Relaxed point defects in MgCd3Te4 (Amm2)

Each is one defect in a periodic cell, named by the atoms that it adds and removes. Nearby atoms may have rearranged, and its site needn't be the most stable one. Unless it was free, the lattice is the bulk crystal's, which may come from another functional.

One Te vacancy (Cd18Mg6Te23, charge -2), relaxed in r2SCAN+rVV10:
47
Lattice="9.1928 -4.5922 6.496 9.1928 -4.5922 -6.496 9.1928 9.1845 0" pbc="T T T"
Te 11.494 -4.59 -4.924
Te 11.522 -0.062 -4.877
Te 16.09 0.006 -4.896
Te 16.117 4.563 -4.939
Cd 11.48 2.291 -3.287
Cd 6.961 -2.302 -3.235
Cd 11.589 -2.342 -3.154
Cd 15.99 -2.312 -3.168
Cd 16.191 2.325 -3.169
Cd 20.601 2.345 -3.154
Te 9.137 2.346 -1.655
Te 4.613 -2.289 -1.637
Te 9.235 -2.263 -1.578
Te 18.391 -2.222 -1.622
Te 13.788 2.235 -1.619
Te 22.936 2.272 -1.567
Te 13.769 -2.552 -1.374
Te 18.411 2.562 -1.368
Mg 4.588 0.027 -0.078
Cd 9.218 4.746 -0.12
Cd 18.389 -4.586 -0.02
Mg 13.769 -0.095 -0.037
Mg 22.981 -0.07 -0.041
Mg 9.196 0.066 -0.033
Mg 18.417 0.099 -0.031
Cd 13.796 4.589 -0.008
Cd 9.666 -4.141 0.635
Cd 13.284 -5.084 0.694
Te 16.092 -0.005 1.55
Te 16.051 -4.618 1.572
Te 6.87 0.035 1.569
Te 11.48 0.004 1.557
Te 20.702 -0.015 1.562
Te 16.113 4.621 1.602
Te 11.462 4.655 1.626
Cd 11.052 -2.749 2.58
Cd 21.112 2.708 2.645
Cd 15.975 -2.326 3.227
Cd 11.508 2.286 3.206
Cd 16.212 2.305 3.227
Cd 6.842 -2.28 3.286
Te 13.517 -2.417 4.635
Te 18.661 2.415 4.645
Te 9.207 -2.293 4.846
Te 13.848 2.245 4.835
Mg 9.214 -4.603 6.415
Cd 13.775 -0.162 6.367

One interstitial Te atom (Cd18Mg6Te25, charge -2), relaxed in r2SCAN+rVV10:
49
Lattice="9.1928 -4.5922 6.496 9.1928 -4.5922 -6.496 9.1928 9.1845 0" pbc="T T T"
Mg 18.356 4.531 -6.454
Te 11.559 0.008 -4.907
Te 16.157 -0.005 -4.87
Te 16.08 4.598 -4.887
Te 11.315 -4.568 -4.736
Cd 6.86 -2.264 -3.268
Cd 20.823 2.268 -3.258
Cd 16.085 -2.277 -3.179
Cd 11.435 -2.205 -3.166
Cd 11.47 2.292 -3.242
Cd 16.176 2.29 -3.229
Te 8.949 2.51 -2.004
Te 18.481 -2.304 -1.653
Te 13.812 2.252 -1.692
Te 18.533 2.409 -1.676
Te 9.079 -2.152 -1.575
Te 13.749 -2.236 -1.573
Te 23.082 2.24 -1.569
Te 13.76 6.886 -1.57
Te 5 1.751 -1.017
Mg 8.44 0.339 -0.325
Mg 18.73 0.062 -0.208
Cd 4.676 4.377 -0.109
Cd 13.804 -4.581 0.004
Cd 18.414 -4.597 0.01
Cd 9.18 -4.499 0.013
Mg 23.058 -0.076 -0.034
Cd 9.275 4.504 -0.027
Cd 13.799 4.521 -0.046
Mg 13.518 0.063 0.07
Mg 4.485 -0.371 0.486
Te 10.84 0.537 0.842
Te 16.368 0.417 0.977
Te 11.493 -4.643 1.638
Te 16.104 -4.526 1.613
Te 20.822 -0.017 1.572
Te 11.548 4.57 1.646
Te 16.082 4.589 1.644
Te 6.829 -0.135 1.893
Cd 15.994 -1.845 2.722
Te 13.465 -0.787 2.652
Cd 11.523 2.007 3.069
Cd 16.092 2.153 3.156
Cd 20.662 2.242 3.25
Cd 7.105 -2.44 3.412
Cd 11.921 -2.751 3.719
Te 13.8 2.253 4.877
Te 18.357 2.295 4.89
Te 9.408 -2.388 4.983

One interstitial Te atom (Cd18Mg6Te25, charge -1, atomic moments summing to 0.6 μB), loosely relaxed in r2SCAN+rVV10:
49
Lattice="9.1928 -4.5922 6.496 9.1928 -4.5922 -6.496 9.1928 9.1845 0" pbc="T T T"
Te 11.472 -4.539 -4.851
Te 11.515 0.025 -4.859
Te 16.159 -0.02 -4.891
Te 16.158 4.622 -4.92
Cd 6.906 -2.276 -3.268
Cd 16.192 2.314 -3.314
Cd 16.104 -2.3 -3.237
Cd 11.52 -2.247 -3.209
Cd 11.416 2.284 -3.154
Cd 20.751 2.389 -3.229
Te 8.87 2.395 -1.928
Te 13.885 2.283 -1.754
Te 18.464 -2.32 -1.66
Te 9.184 -2.297 -1.609
Te 13.812 -2.272 -1.586
Te 18.46 2.32 -1.638
Te 23.022 2.259 -1.568
Te 13.808 6.845 -1.608
Te 4.769 1.948 -1.166
Mg 8.814 0.098 -0.28
Mg 18.669 0.004 -0.132
Cd 13.803 -4.597 0.024
Mg 23.091 -0.038 -0.004
Mg 13.812 0.062 -0.025
Cd 9.288 4.438 -0.026
Cd 4.63 4.514 -0.011
Cd 13.787 4.5 -0.033
Cd 18.368 4.582 0.035
Mg 9.236 9.099 0.03
Cd 18.389 -4.566 0.05
Mg 4.642 -0.326 0.3
Te 11.149 1.02 0.655
Te 16.362 0.178 1.276
Te 11.485 -4.725 1.641
Te 20.828 -0.087 1.576
Te 16.072 4.557 1.645
Te 16.072 -4.519 1.66
Te 11.545 4.714 1.665
Te 6.958 -0.107 1.752
Te 12.973 -0.701 2.52
Cd 15.636 -2.004 2.997
Cd 11.566 2.224 3.185
Cd 16.154 2.192 3.216
Cd 20.687 2.158 3.249
Cd 6.969 -2.411 3.347
Cd 11.607 -2.776 3.663
Te 13.863 2.294 4.901
Te 18.417 2.252 4.916
Te 9.212 -2.363 5.018

Te in place of one Mg atom (Cd18Mg5Te25, charge +1, atomic moments summing to 0.6 μB), loosely relaxed in r2SCAN+rVV10:
48
Lattice="9.1928 -4.5922 6.496 9.1928 -4.5922 -6.496 9.1928 9.1845 0" pbc="T T T"
Te 11.489 0.005 -4.893
Te 16.053 0.009 -4.865
Te 16.097 4.595 -4.882
Te 11.711 -4.594 -4.664
Cd 11.491 2.299 -3.251
Cd 6.86 -2.319 -3.232
Cd 16.063 -2.299 -3.247
Cd 16.071 2.312 -3.247
Cd 11.447 -2.181 -3.147
Cd 20.65 2.185 -3.138
Te 4.552 -2.256 -1.603
Te 9.14 -2.25 -1.578
Te 13.782 -2.255 -1.595
Te 18.362 -2.255 -1.626
Te 9.186 2.258 -1.629
Te 13.776 2.273 -1.62
Te 18.336 2.256 -1.58
Te 22.977 2.258 -1.567
Cd 9.205 -4.592 -0.029
Cd 13.785 -4.578 -0.014
Mg 4.63 0.015 -0.013
Mg 9.194 0.019 0.016
Mg 13.801 0.016 -0.002
Mg 18.377 -0.015 0.014
Mg 23.017 -0.015 0.033
Cd 13.775 4.588 -0.041
Cd 18.357 -4.507 0.056
Cd 9.169 4.49 0.071
Te 20.691 -0.046 1.548
Te 11.503 0.055 1.549
Te 11.48 -4.591 1.613
Te 16.055 -4.607 1.636
Te 6.897 0.031 1.574
Te 16.084 -0.04 1.579
Te 11.494 4.59 1.616
Te 16.076 4.588 1.58
Cd 11.563 -2.245 3.146
Cd 6.745 -2.291 3.151
Cd 20.739 2.245 3.156
Cd 15.922 2.275 3.151
Cd 16.072 -2.308 3.257
Cd 11.476 2.293 3.258
Te 9.155 -2.081 4.683
Te 18.336 2.084 4.704
Te 13.761 -2.32 4.88
Te 13.757 2.329 4.905
Te 9.684 -4.596 6.139
Cd 13.791 -0.008 6.469

Mg in place of one Te atom (Cd18Mg7Te23, charge +2), relaxed in r2SCAN+rVV10:
48
Lattice="9.1928 -4.5922 6.496 9.1928 -4.5922 -6.496 9.1928 9.1845 0" pbc="T T T"
Mg 18.458 4.012 -6.177
Te 11.206 -0.078 -5.182
Te 16.066 0.069 -5.005
Te 11.563 -4.579 -4.871
Te 16.065 4.639 -4.916
Cd 16.115 -2.208 -3.351
Cd 11.487 2.164 -3.44
Cd 11.512 -2.173 -3.339
Cd 20.614 2.272 -3.284
Cd 6.945 -2.161 -3.149
Cd 16.097 2.075 -3.076
Te 13.861 -6.918 -1.662
Te 18.369 -2.285 -1.666
Te 13.8 -2.208 -1.698
Te 9.28 2.198 -1.654
Te 4.631 -2.311 -1.607
Te 9.262 -2.278 -1.632
Te 13.736 2.351 -1.641
Te 18.411 2.307 -1.539
Cd 18.17 -4.925 -0.676
Cd 13.679 -4.514 -0.09
Mg 22.889 -0.079 -0.07
Mg 13.772 0.051 -0.064
Cd 9.235 4.529 -0.086
Mg 16.134 -6.855 0.003
Cd 22.858 -4.566 -0.018
Mg 4.663 -0.106 0.045
Mg 9.187 -0.039 -0.002
Mg 18.374 -0.049 0.002
Cd 18.239 4.655 0.048
Cd 13.929 4.624 0.108
Te 16.074 -4.509 1.546
Te 16.059 0.057 1.538
Te 11.429 -4.658 1.588
Te 6.95 0.004 1.627
Te 11.492 0.03 1.571
Te 20.675 -0.039 1.554
Te 11.51 4.589 1.588
Te 16.144 4.919 1.871
Cd 12.071 -2.321 2.896
Cd 16.088 2.409 3.123
Cd 20.77 2.222 3.228
Cd 16.164 -2.116 3.309
Cd 11.505 2.313 3.255
Cd 7.469 -1.876 3.674
Te 13.829 2.293 4.821
Te 18.4 2.252 4.771
Te 13.883 -2.371 4.965

Mg in place of one Te atom (Cd18Mg7Te23, charge +4), relaxed in r2SCAN+rVV10:
48
Lattice="9.1928 -4.5922 6.496 9.1928 -4.5922 -6.496 9.1928 9.1845 0" pbc="T T T"
Mg 9.255 -4.585 -6.326
Te 11.555 -4.578 -4.904
Te 11.578 -0.068 -4.947
Te 16.118 0.036 -4.931
Te 16.127 4.547 -4.898
Cd 6.978 -2.345 -3.337
Cd 11.514 -2.32 -3.283
Cd 16.076 -2.228 -3.279
Cd 11.597 2.202 -3.312
Cd 16.162 2.266 -3.257
Cd 20.727 2.358 -3.288
Te 18.4 -2.26 -1.702
Te 9.231 -2.169 -1.65
Te 9.276 2.252 -1.706
Te 4.717 -2.232 -1.632
Te 13.776 -2.192 -1.646
Te 13.861 2.224 -1.647
Te 18.471 2.182 -1.639
Te 22.98 2.205 -1.619
Cd 17.906 4.596 -0.548
Cd 14.331 -4.567 -0.443
Cd 13.652 4.558 -0.197
Mg 18.406 -0.062 -0.013
Mg 4.59 0.009 0.009
Mg 13.818 0.011 0.028
Mg 23.065 -0.031 0.034
Mg 9.155 0.062 -0.003
Cd 18.431 -4.339 0.129
Cd 9.242 4.341 0.101
Te 20.719 -0.095 1.508
Te 16.125 -0.041 1.521
Te 6.883 0.098 1.538
Te 11.479 0.07 1.507
Te 16.105 -4.588 1.639
Te 16.083 4.567 1.596
Te 11.553 4.651 1.602
Cd 6.757 -2.132 3.135
Cd 16.159 -2.247 3.217
Cd 15.958 2.097 3.231
Cd 11.524 2.336 3.196
Mg 18.129 4.596 3.371
Cd 11.584 -1.646 3.612
Cd 20.792 1.659 3.579
Te 13.886 -2.357 4.863
Te 9.156 -2.318 4.87
Te 13.766 2.338 4.881
Te 18.383 2.335 4.872
Cd 13.868 -0.007 6.419

Mg in place of one Te atom (Cd18Mg7Te23, charge -2), relaxed in r2SCAN+rVV10:
48
Lattice="9.1928 -4.5922 6.496 9.1928 -4.5922 -6.496 9.1928 9.1845 0" pbc="T T T"
Te 11.4 0.033 -4.972
Te 11.475 -4.589 -4.886
Te 16.1 -0.003 -4.945
Te 16.058 4.595 -4.936
Cd 6.85 -2.187 -3.387
Cd 11.637 -2.212 -3.279
Cd 16.11 2.284 -3.284
Cd 16 -2.26 -3.173
Cd 11.48 2.232 -3.223
Cd 20.687 2.264 -3.214
Te 9.179 -2.013 -1.824
Te 18.366 -2.228 -1.589
Te 13.813 2.216 -1.602
Te 9.134 2.293 -1.624
Te 18.352 2.338 -1.604
Te 13.766 -2.448 -1.488
Te 22.941 2.298 -1.538
Te 4.787 -2.336 -1.423
Cd 10.198 -4.255 -0.482
Cd 9.252 4.663 -0.088
Mg 18.378 -9.139 -0.021
Mg 13.792 -0.101 -0.03
Mg 4.61 0.038 0.049
Mg 22.936 -0.026 -0.033
Mg 18.419 0.057 0.01
Cd 18.05 -4.492 0.148
Mg 9.193 0.045 0.052
Cd 14.006 4.473 0.082
Cd 12.58 -5.137 0.607
Te 15.574 -4.521 1.51
Te 20.698 -0.091 1.622
Te 11.505 -0.024 1.594
Te 16.096 -0.005 1.593
Te 11.57 4.593 1.57
Te 16.463 4.614 1.592
Te 6.901 0.01 1.656
Mg 10.137 -4.832 2.383
Cd 21.387 2.469 2.9
Cd 11.371 -2.558 3.064
Cd 15.986 -2.349 3.245
Cd 11.453 2.271 3.216
Cd 16.162 2.31 3.246
Cd 6.886 -2.326 3.346
Te 18.594 2.412 4.741
Te 13.811 2.326 4.814
Te 13.67 -2.317 4.876
Te 9.14 -2.167 5.038
Cd 13.753 0.009 6.439

Mg in place of one Te atom (Cd18Mg7Te23, charge -4), relaxed in r2SCAN+rVV10:
48
Lattice="9.1928 -4.5922 6.496 9.1928 -4.5922 -6.496 9.1928 9.1845 0" pbc="T T T"
Te 16.076 4.647 -4.954
Te 11.509 -4.591 -4.921
Te 11.458 -0.031 -4.93
Te 16 -0.026 -4.802
Cd 6.884 -2.137 -3.332
Cd 11.495 2.26 -3.285
Cd 16.111 2.354 -3.297
Cd 16.021 -2.365 -3.163
Cd 11.62 -2.278 -3.209
Cd 20.776 2.302 -3.178
Te 9.187 -2.207 -1.736
Te 18.365 2.255 -1.662
Te 4.664 -2.316 -1.559
Te 18.39 -2.331 -1.571
Te 9.183 2.247 -1.622
Te 13.805 2.277 -1.638
Te 13.786 -6.714 -1.464
Te 13.805 -2.432 -1.48
Cd 9.919 -4.544 -0.109
Mg 13.813 -0.047 -0.083
Mg 22.955 0.084 -0.069
Cd 22.97 -4.531 -0.024
Mg 4.658 -0.013 0.01
Mg 9.233 -0.041 0.003
Mg 18.41 -0.004 -0.027
Cd 9.038 4.599 -0.016
Cd 18.187 -4.735 0.081
Cd 13.763 4.567 0.077
Cd 12.538 -4.599 0.851
Te 15.75 -4.566 1.426
Te 11.548 0.11 1.545
Te 16.168 4.578 1.51
Te 6.944 -0.064 1.633
Te 20.697 -0.057 1.568
Te 16.101 -0.024 1.575
Te 11.383 4.64 1.601
Mg 9.992 -4.513 2.658
Cd 12.004 -2.589 2.703
Cd 21.081 2.645 2.778
Cd 16.082 -2.425 3.184
Cd 11.474 2.339 3.238
Cd 16.185 2.327 3.211
Cd 6.804 -2.432 3.349
Te 9.29 -2.345 4.786
Te 13.831 2.37 4.835
Te 18.499 2.271 4.854
Te 13.865 -2.278 4.96
Mg 9.198 -4.595 6.442

Mg in place of one Te atom (Cd18Mg7Te23, charge +1, atomic moments summing to 0.5 μB), loosely relaxed in r2SCAN+rVV10:
48
Lattice="9.1928 -4.5922 6.496 9.1928 -4.5922 -6.496 9.1928 9.1845 0" pbc="T T T"
Te 11.325 -0.043 -5.044
Te 16.059 -0.001 -4.998
Te 16.098 4.684 -4.987
Te 11.587 -4.563 -4.881
Cd 16.126 -2.326 -3.361
Cd 11.447 2.247 -3.352
Cd 11.495 -2.214 -3.258
Cd 20.686 2.27 -3.286
Cd 16.059 2.128 -3.19
Cd 6.95 -2.183 -3.14
Te 13.945 -6.918 -1.739
Te 18.383 -2.305 -1.657
Te 13.826 -2.223 -1.687
Te 9.125 2.231 -1.705
Te 4.616 -2.293 -1.602
Te 9.24 -2.29 -1.575
Te 18.391 2.285 -1.635
Te 13.75 2.374 -1.635
Cd 18.328 -4.853 -0.393
Mg 16.197 -6.77 -0.161
Cd 13.646 -4.561 -0.121
Mg 13.794 0.042 -0.069
Mg 22.887 -0.018 -0.119
Cd 9.235 4.526 -0.079
Mg 4.723 -0.051 0.044
Mg 9.177 0.028 0.006
Mg 18.383 -0.034 -0.03
Cd 13.968 4.644 0.125
Cd 18.258 4.556 0.061
Mg 9.309 8.71 0.242
Te 11.515 0.006 1.52
Te 20.682 -0.014 1.539
Te 16.076 0.058 1.533
Te 11.449 -4.616 1.584
Te 16.034 -4.524 1.568
Te 11.518 4.576 1.584
Te 6.981 -0.132 1.697
Te 16.168 4.916 1.878
Cd 16.059 2.413 3.109
Cd 11.197 -2.297 3.231
Cd 11.501 2.255 3.213
Cd 20.757 2.271 3.197
Cd 15.919 -2.124 3.309
Cd 8.375 -1.973 3.599
Te 13.808 2.287 4.836
Te 18.392 2.265 4.777
Te 13.591 -2.399 4.863
Cd 13.705 -0.049 6.421

Mg in place of one Te atom (Cd18Mg7Te23, charge +3, atomic moments summing to 0.3 μB), relaxed in r2SCAN+rVV10:
48
Lattice="9.1928 -4.5922 6.496 9.1928 -4.5922 -6.496 9.1928 9.1845 0" pbc="T T T"
Mg 9.211 -4.588 -6.371
Te 11.527 -4.578 -4.925
Te 11.545 -0.039 -4.921
Te 16.103 0.034 -4.932
Te 16.104 4.55 -4.887
Cd 6.951 -2.357 -3.291
Cd 11.497 -2.32 -3.286
Cd 16.078 -2.238 -3.282
Cd 11.566 2.252 -3.293
Cd 20.702 2.347 -3.3
Cd 16.139 2.268 -3.238
Te 18.386 -2.265 -1.669
Te 9.248 2.264 -1.678
Te 4.666 -2.227 -1.63
Te 9.225 -2.21 -1.626
Te 13.772 -2.208 -1.641
Te 13.834 2.239 -1.628
Te 18.454 2.216 -1.622
Te 22.963 2.21 -1.628
Cd 14.304 -4.582 -0.4
Cd 18.103 4.593 -0.32
Cd 13.7 4.578 -0.142
Mg 4.603 0.013 0.014
Mg 9.167 0.048 -0.002
Mg 13.813 0.01 0.031
Mg 18.41 -0.044 -0.006
Mg 23.041 -0.026 0.033
Cd 9.231 4.445 0.044
Cd 18.419 -4.445 0.063
Te 11.48 0.025 1.531
Te 16.12 -0.014 1.538
Te 20.709 -0.036 1.541
Te 6.891 0.062 1.563
Te 11.533 4.622 1.608
Te 16.088 4.568 1.64
Te 16.116 -4.596 1.658
Mg 9.445 -4.595 3.038
Cd 6.797 -2.192 3.168
Cd 16.138 -2.238 3.224
Cd 15.982 2.162 3.245
Cd 11.5 2.302 3.212
Cd 20.732 1.952 3.434
Cd 11.525 -1.932 3.456
Te 9.125 -2.35 4.88
Te 13.846 -2.357 4.854
Te 13.754 2.335 4.884
Te 18.343 2.361 4.883
Cd 13.824 -0.012 6.427

Mg in place of one Te atom (Cd18Mg7Te23, charge -1, atomic moments summing to 0.4 μB), relaxed in r2SCAN+rVV10:
48
Lattice="9.1928 -4.5922 6.496 9.1928 -4.5922 -6.496 9.1928 9.1845 0" pbc="T T T"
Te 11.421 0.022 -4.982
Te 16.071 4.579 -4.951
Te 11.484 -4.6 -4.88
Te 16.102 -0.001 -4.943
Cd 6.863 -2.206 -3.403
Cd 11.633 -2.217 -3.282
Cd 16.128 2.293 -3.273
Cd 15.973 -2.258 -3.172
Cd 11.492 2.237 -3.231
Cd 20.676 2.257 -3.208
Te 9.18 -2.027 -1.836
Te 18.362 -2.224 -1.614
Te 13.82 2.209 -1.609
Te 9.136 2.291 -1.648
Te 18.365 2.371 -1.571
Te 13.686 -6.837 -1.458
Te 13.744 -2.476 -1.479
Te 4.797 -2.355 -1.449
Cd 10.141 -4.232 -0.398
Mg 13.812 -0.116 -0.058
Cd 9.256 4.634 -0.08
Mg 4.594 -0.011 0.046
Mg 9.144 0.039 0.015
Mg 22.947 -0.037 -0.037
Mg 18.426 0.06 0.005
Mg 9.205 9.165 0.004
Cd 18.13 -4.5 0.084
Cd 14.007 4.469 0.06
Cd 12.598 -5.073 0.743
Te 15.633 -4.562 1.445
Te 11.487 0.004 1.54
Te 20.707 -0.08 1.615
Te 16.099 -0.01 1.573
Te 11.578 4.596 1.563
Te 16.439 4.637 1.636
Te 6.88 0.017 1.653
Mg 10.098 -4.777 2.44
Cd 21.3 2.429 2.963
Cd 16.032 -2.378 3.165
Cd 11.413 -2.299 3.191
Cd 11.463 2.287 3.219
Cd 16.164 2.293 3.232
Cd 6.779 -2.286 3.35
Te 18.612 2.397 4.719
Te 13.82 2.313 4.803
Te 13.732 -2.359 4.853
Te 9.126 -2.261 4.97
Cd 13.769 -0.002 6.423

Mg in place of one Te atom (Cd18Mg7Te23, charge -3, atomic moments summing to 0.4 μB), relaxed in r2SCAN+rVV10:
48
Lattice="9.1928 -4.5922 6.496 9.1928 -4.5922 -6.496 9.1928 9.1845 0" pbc="T T T"
Te 11.418 -0.025 -4.961
Te 16.08 4.635 -4.963
Te 11.503 -4.594 -4.897
Te 16.063 -0.032 -4.883
Cd 6.85 -2.156 -3.361
Cd 11.501 2.219 -3.26
Cd 16.121 2.32 -3.329
Cd 15.986 -2.324 -3.172
Cd 11.61 -2.25 -3.228
Cd 20.783 2.284 -3.175
Te 9.161 -2.142 -1.769
Te 18.364 2.239 -1.671
Te 18.36 -2.305 -1.591
Te 9.176 2.267 -1.625
Te 13.831 2.261 -1.64
Te 13.77 -2.425 -1.475
Te 4.671 -2.323 -1.533
Te 13.764 -6.709 -1.429
Cd 10.187 -4.484 -0.403
Mg 13.808 -0.053 -0.069
Mg 22.959 0.073 -0.072
Mg 4.634 0.003 0.021
Mg 9.202 -0.011 0.016
Mg 18.406 0 -0.013
Cd 13.922 4.545 0.044
Cd 9.186 4.616 -0.026
Cd 18.126 -4.675 0.063
Cd 12.51 -4.633 1.088
Te 15.668 -4.546 1.448
Te 11.527 0.097 1.546
Te 20.704 -0.115 1.567
Te 6.916 -0.045 1.643
Te 16.097 -0.016 1.585
Te 11.53 4.628 1.584
Te 16.317 4.597 1.588
Mg 9.958 -4.627 2.504
Cd 11.742 -2.52 2.844
Cd 21.076 2.481 2.854
Cd 16.059 -2.399 3.205
Cd 11.459 2.328 3.239
Cd 16.147 2.301 3.246
Cd 6.785 -2.381 3.384
Te 9.269 -2.312 4.813
Te 18.531 2.329 4.816
Te 13.808 2.354 4.846
Te 13.798 -2.296 4.918
Mg 9.214 -4.57 6.461
Cd 13.769 0.028 6.464

Cd in place of one Te atom (Cd19Mg6Te23, charge +4), relaxed in r2SCAN+rVV10:
48
Lattice="9.1928 -4.5922 6.496 9.1928 -4.5922 -6.496 9.1928 9.1845 0" pbc="T T T"
Mg 9.288 -4.575 -6.353
Te 11.577 -4.574 -4.916
Te 11.568 -0.063 -4.939
Te 16.092 0.04 -4.92
Te 16.157 4.549 -4.921
Cd 6.998 -2.361 -3.337
Cd 11.514 -2.324 -3.287
Cd 16.063 -2.23 -3.278
Cd 11.613 2.216 -3.316
Cd 16.195 2.283 -3.264
Cd 20.732 2.369 -3.293
Te 18.4 -2.252 -1.715
Te 4.712 -2.227 -1.661
Te 9.285 2.243 -1.717
Te 13.882 2.217 -1.664
Te 9.24 -2.189 -1.645
Te 13.773 -2.195 -1.643
Te 18.486 2.205 -1.631
Te 22.992 2.197 -1.631
Cd 17.898 4.598 -0.497
Cd 14.321 -4.575 -0.444
Cd 13.579 4.562 -0.255
Mg 18.421 -0.052 -0.03
Mg 4.611 0.003 -0.003
Mg 13.832 0.014 0.025
Mg 23.08 -0.028 0.036
Mg 9.172 0.051 -0.014
Cd 18.408 -4.269 0.177
Cd 9.225 4.263 0.159
Te 20.728 -0.088 1.499
Te 16.143 -0.046 1.511
Te 6.901 0.101 1.53
Te 11.493 0.065 1.5
Te 11.547 4.646 1.616
Te 16.002 4.557 1.561
Te 16.079 -4.589 1.656
Cd 6.766 -2.129 3.122
Cd 16.156 -2.243 3.221
Cd 15.968 2.08 3.23
Cd 11.54 2.319 3.201
Cd 18.046 4.595 3.43
Cd 11.58 -1.667 3.598
Cd 20.771 1.693 3.552
Te 13.887 -2.354 4.864
Te 9.165 -2.247 4.911
Te 13.779 2.339 4.885
Te 18.389 2.269 4.923
Cd 13.849 -0.009 6.418

Cd in place of one Te atom (Cd19Mg6Te23, charge -2), relaxed in r2SCAN+rVV10:
48
Lattice="9.1928 -4.5922 6.496 9.1928 -4.5922 -6.496 9.1928 9.1845 0" pbc="T T T"
Te 11.369 0.04 -4.95
Te 11.463 -4.594 -4.886
Te 16.077 4.591 -4.898
Te 16.068 -0.005 -4.84
Cd 6.792 -2.203 -3.325
Cd 11.539 -2.228 -3.294
Cd 20.626 2.225 -3.289
Cd 16.032 -2.319 -3.196
Cd 11.447 2.211 -3.159
Cd 16.08 2.308 -3.216
Te 9.148 -2.089 -1.765
Te 22.977 2.114 -1.723
Te 13.747 -2.35 -1.551
Te 18.348 -2.253 -1.561
Te 13.783 2.248 -1.556
Te 9.056 2.28 -1.635
Te 18.372 2.312 -1.584
Te 13.893 6.786 -1.43
Cd 10.034 -4.357 -0.311
Cd 12.852 -4.878 -0.154
Cd 22.959 -4.564 0.007
Mg 13.768 -0.053 0.022
Mg 22.981 -0.072 -0.004
Mg 4.56 -0.002 -0.008
Mg 9.15 0.043 0.024
Mg 18.378 0.034 0.031
Cd 9.169 4.611 -0.023
Cd 18.007 -4.476 0.214
Cd 14.094 4.494 0.185
Te 15.51 -4.547 1.531
Te 16.579 4.548 1.51
Te 11.555 4.563 1.536
Te 20.697 -0.186 1.57
Te 6.857 -0.014 1.617
Te 16.069 -0.011 1.612
Te 11.453 0.162 1.58
Cd 11.319 -4.527 2.19
Cd 21.071 2.229 3.041
Cd 6.958 -2.409 3.195
Cd 11.173 -2.133 3.242
Cd 16.265 2.333 3.241
Cd 15.885 -2.344 3.258
Cd 11.486 2.379 3.312
Te 13.88 2.305 4.823
Te 13.606 -2.275 4.926
Te 18.565 2.287 4.86
Te 9.021 -2.179 5.113
Mg 18.378 4.563 6.467

Cd in place of one Te atom (Cd19Mg6Te23, charge -4), relaxed in r2SCAN+rVV10:
48
Lattice="9.1928 -4.5922 6.496 9.1928 -4.5922 -6.496 9.1928 9.1845 0" pbc="T T T"
Te 16.072 4.648 -4.964
Te 11.477 -4.595 -4.926
Te 11.423 -0.028 -4.921
Te 15.972 -0.034 -4.78
Cd 6.881 -2.153 -3.321
Cd 11.479 2.254 -3.274
Cd 16.1 2.365 -3.296
Cd 16.014 -2.378 -3.153
Cd 11.593 -2.289 -3.218
Cd 20.746 2.303 -3.181
Te 9.18 -2.208 -1.72
Te 18.379 -2.309 -1.57
Te 9.172 2.259 -1.608
Te 13.789 2.289 -1.641
Te 18.347 2.257 -1.648
Te 13.786 -6.758 -1.507
Te 13.782 -2.417 -1.485
Te 4.669 -2.329 -1.528
Cd 9.972 -4.545 -0.129
Mg 13.795 -0.031 -0.079
Mg 22.944 0.065 -0.072
Cd 22.945 -4.537 -0.007
Mg 4.634 -0.018 0.022
Mg 9.204 -0.032 0.002
Mg 18.38 0.004 -0.011
Cd 9.011 4.602 0.011
Cd 18.174 -4.703 0.064
Cd 13.741 4.553 0.106
Cd 12.65 -4.624 0.773
Te 15.774 -4.547 1.472
Te 11.52 0.139 1.535
Te 16.14 4.569 1.492
Te 6.926 -0.064 1.638
Te 20.682 -0.075 1.559
Te 16.074 -0.013 1.589
Te 11.363 4.631 1.617
Cd 10.148 -4.528 2.647
Cd 12.109 -2.55 2.598
Cd 21.209 2.599 2.724
Cd 16.065 -2.391 3.226
Cd 16.225 2.353 3.22
Cd 6.842 -2.452 3.329
Cd 11.483 2.343 3.265
Te 9.269 -2.292 4.818
Te 13.844 2.351 4.841
Te 18.515 2.235 4.87
Te 13.832 -2.282 4.978
Mg 18.377 4.593 6.391

Cd in place of one Te atom (Cd19Mg6Te23, charge +1, atomic moments summing to 0.4 μB), relaxed in r2SCAN+rVV10:
48
Lattice="9.1928 -4.5922 6.496 9.1928 -4.5922 -6.496 9.1928 9.1845 0" pbc="T T T"
Te 11.477 -4.59 -4.946
Te 16.064 -0.006 -4.888
Te 16.132 4.583 -4.892
Te 11.476 -0.038 -4.839
Cd 11.477 -2.363 -3.263
Cd 16.043 -2.297 -3.253
Cd 16.081 2.28 -3.253
Cd 20.681 2.357 -3.276
Cd 6.877 -2.357 -3.201
Cd 11.471 2.218 -3.154
Te 13.734 -2.256 -1.564
Te 18.323 -2.284 -1.598
Te 9.207 -2.228 -1.567
Te 18.408 2.228 -1.596
Te 22.934 2.208 -1.579
Te 9.14 2.289 -1.579
Te 13.807 2.283 -1.587
Te 13.728 6.899 -1.648
Cd 14.171 -4.625 -0.217
Cd 18.005 4.582 -0.221
Mg 4.556 0.002 -0.058
Cd 18.372 -4.571 0.049
Mg 13.783 0.038 0.045
Mg 18.37 -0.045 0.035
Cd 9.196 4.62 0.004
Cd 13.756 4.609 0.007
Mg 23.015 -0.056 0.073
Mg 9.125 0.053 0.067
Te 20.68 -0.189 1.55
Te 11.461 0.178 1.547
Te 6.807 0.006 1.588
Te 16.077 0.009 1.589
Te 11.476 4.63 1.649
Te 16.089 -4.575 1.747
Te 16.043 4.582 1.707
Cd 11.312 -4.577 1.83
Cd 11.396 -2.102 3.141
Cd 20.675 2.115 3.102
Cd 6.88 -2.246 3.276
Cd 16.029 -2.207 3.31
Cd 16.093 2.227 3.307
Cd 11.471 2.363 3.326
Te 13.677 -2.313 4.839
Te 9.166 -2.277 4.904
Te 13.788 2.312 4.913
Te 18.427 2.328 4.858
Mg 9.193 -4.584 6.465
Cd 13.752 -0.027 6.491
